Relaxed surfaces of PdSi5S12K2 (I4/mcm)

Miller indices refer to the conventional cell with roughly a = 7.8 Å, c = 34.8 Å. A slab's termination, or an adsorbate's site, needn't be the most stable one. Unless it was free, the lattice is the bulk crystal's, which may come from another functional.

A (100) slab (12 K, 6 Pd, 72 S and 30 Si atoms), relaxed in r2SCAN:
120
Lattice="7.9916 0 0 0 34.6248 0 0 0 25.8672" pbc="T T F"
S 1.223 1.715 7.784
S 6.878 4.478 7.795
S 1.139 7.268 7.821
S 6.853 10.045 7.821
S 1.113 12.834 7.795
S 6.768 15.597 7.784
S 6.768 19.027 7.784
S 1.113 21.791 7.795
S 6.853 24.58 7.821
S 1.139 27.357 7.821
S 6.878 30.147 7.795
S 1.223 32.91 7.784
Pd 0.07 0 8.945
Si 0.046 2.989 8.913
Si 7.946 14.323 8.913
Pd 7.922 17.312 8.945
Si 7.946 20.302 8.913
Si 0.046 31.636 8.913
K 4.013 2.838 8.998
Si 7.985 5.864 8.958
Si 0 8.656 8.97
Si 0.007 11.449 8.958
K 3.979 14.475 8.998
K 3.979 20.15 8.998
Si 0.007 23.176 8.958
Si 0 25.969 8.97
Si 7.985 28.761 8.958
K 4.013 31.787 8.998
S 6.853 1.707 10.054
S 1.159 4.486 10.09
S 6.842 7.26 10.108
S 1.149 10.052 10.108
S 6.832 12.826 10.09
S 1.139 15.605 10.054
S 1.139 19.02 10.054
S 6.832 21.798 10.09
S 1.149 24.573 10.108
S 6.842 27.364 10.108
S 1.159 30.139 10.09
S 6.853 32.918 10.054
S 2.846 1.707 11.769
S 5.146 4.48 11.8
S 2.854 7.264 11.787
S 5.137 10.049 11.787
S 2.845 12.832 11.8
S 5.146 15.605 11.769
S 5.146 19.02 11.769
S 2.845 21.793 11.8
S 5.137 24.576 11.787
S 2.854 27.361 11.787
S 5.146 30.144 11.8
S 2.846 32.918 11.769
Pd 3.996 0 12.934
K 0 2.754 12.934
Si 3.996 2.991 12.934
Si 3.996 5.87 12.934
Si 3.996 8.656 12.934
Si 3.996 11.442 12.934
Si 3.996 14.321 12.934
K 0 14.559 12.934
Pd 3.996 17.312 12.934
K 0 20.066 12.934
Si 3.996 20.303 12.934
Si 3.996 23.183 12.934
Si 3.996 25.969 12.934
Si 3.996 28.755 12.934
Si 3.996 31.634 12.934
K 0 31.871 12.934
S 5.146 1.707 14.098
S 2.845 4.48 14.067
S 5.137 7.264 14.08
S 2.854 10.049 14.08
S 5.146 12.832 14.067
S 2.846 15.605 14.098
S 2.846 19.02 14.098
S 5.146 21.793 14.067
S 2.854 24.576 14.08
S 5.137 27.361 14.08
S 2.845 30.144 14.067
S 5.146 32.918 14.098
S 1.139 1.707 15.813
S 6.832 4.486 15.778
S 1.149 7.26 15.759
S 6.842 10.052 15.759
S 1.159 12.826 15.778
S 6.853 15.605 15.813
S 6.853 19.02 15.813
S 1.159 21.798 15.778
S 6.842 24.573 15.759
S 1.149 27.364 15.759
S 6.832 30.139 15.778
S 1.139 32.918 15.813
Pd 7.922 0 16.923
K 3.979 2.838 16.869
Si 0.007 5.864 16.909
Si 0 8.656 16.898
Si 7.985 11.449 16.909
K 4.013 14.475 16.869
Pd 0.07 17.312 16.923
K 4.013 20.15 16.869
Si 7.985 23.176 16.909
Si 0 25.969 16.898
Si 0.007 28.761 16.909
K 3.979 31.787 16.869
Si 7.946 2.989 16.954
Si 0.046 14.323 16.954
Si 0.046 20.302 16.954
Si 7.946 31.636 16.954
S 6.853 7.268 18.046
S 1.139 10.045 18.046
S 1.139 24.58 18.046
S 6.853 27.357 18.046
S 6.768 1.715 18.083
S 1.113 4.478 18.073
S 6.878 12.834 18.073
S 1.223 15.597 18.083
S 1.223 19.027 18.083
S 6.878 21.791 18.073
S 1.113 30.147 18.073
S 6.768 32.91 18.083

A (110) slab (8 K, 4 Pd, 48 S and 20 Si atoms), relaxed in r2SCAN with the first 16 atoms held:
80
Lattice="11.3019 0 0 -5.6509 17.3124 0 0 0 26.8619" pbc="T T F"
S 2.825 1.707 12.243
S 8.476 4.48 12.22
S 2.825 7.264 12.223
S -2.825 10.049 12.223
S 2.825 12.833 12.22
S -2.825 15.605 12.243
K 0 2.775 13.431
K 5.651 2.775 13.431
K 0 14.537 13.431
K 5.651 14.537 13.431
S 8.476 1.707 14.619
S 2.825 4.48 14.642
S 8.476 7.264 14.639
S 2.825 10.049 14.639
S -2.825 12.833 14.642
S 2.825 15.605 14.619
K 0.182 0.009 8.458
K -0.182 17.303 8.458
S 2.83 1.709 8.971
S 8.476 4.491 8.985
S 2.829 7.254 8.992
S -2.829 10.058 8.992
S 2.826 12.822 8.985
S -2.83 15.603 8.971
Pd 2.825 0 10.617
S 6.855 1.719 10.637
S 10.097 1.719 10.641
Si 2.828 3.019 10.61
Si 8.476 3.036 10.582
S 1.212 4.474 10.595
S 4.443 4.475 10.599
Si 2.827 5.86 10.615
Si 8.476 5.87 10.596
S -1.21 7.268 10.601
S 6.859 7.267 10.6
Si 2.827 8.65 10.604
Si -2.827 8.662 10.604
S 1.21 10.045 10.601
S 4.443 10.046 10.6
Si 2.826 11.443 10.596
Si -2.827 11.453 10.615
S -1.212 12.838 10.595
S 6.859 12.837 10.599
Si -2.828 14.294 10.61
Si 2.826 14.276 10.582
S 1.205 15.593 10.641
S 4.447 15.594 10.637
Pd 8.476 0 10.693
Pd 2.825 0 16.169
Pd 8.476 0 16.244
S 1.204 1.719 16.225
S 4.446 1.719 16.221
Si 8.478 5.86 16.247
Si 2.824 11.453 16.247
S -4.446 15.593 16.221
S -1.204 15.594 16.225
Si 2.825 3.036 16.28
Si 8.479 3.019 16.252
S -1.208 4.475 16.263
S 6.863 4.474 16.267
Si 2.825 5.87 16.266
S 1.208 7.267 16.262
S 4.441 7.268 16.261
Si -2.824 8.65 16.258
Si 2.824 8.662 16.258
S -1.208 10.046 16.262
S 6.861 10.045 16.261
Si -2.825 11.443 16.266
S 1.208 12.837 16.263
S 4.439 12.838 16.267
Si -2.825 14.276 16.28
Si 2.823 14.294 16.252
S 8.481 1.709 17.891
S 2.825 4.491 17.877
S 8.48 7.254 17.869
S 2.822 10.058 17.869
S -2.825 12.822 17.877
S 2.821 15.603 17.891
K 5.833 0.009 18.404
K 5.469 17.303 18.404
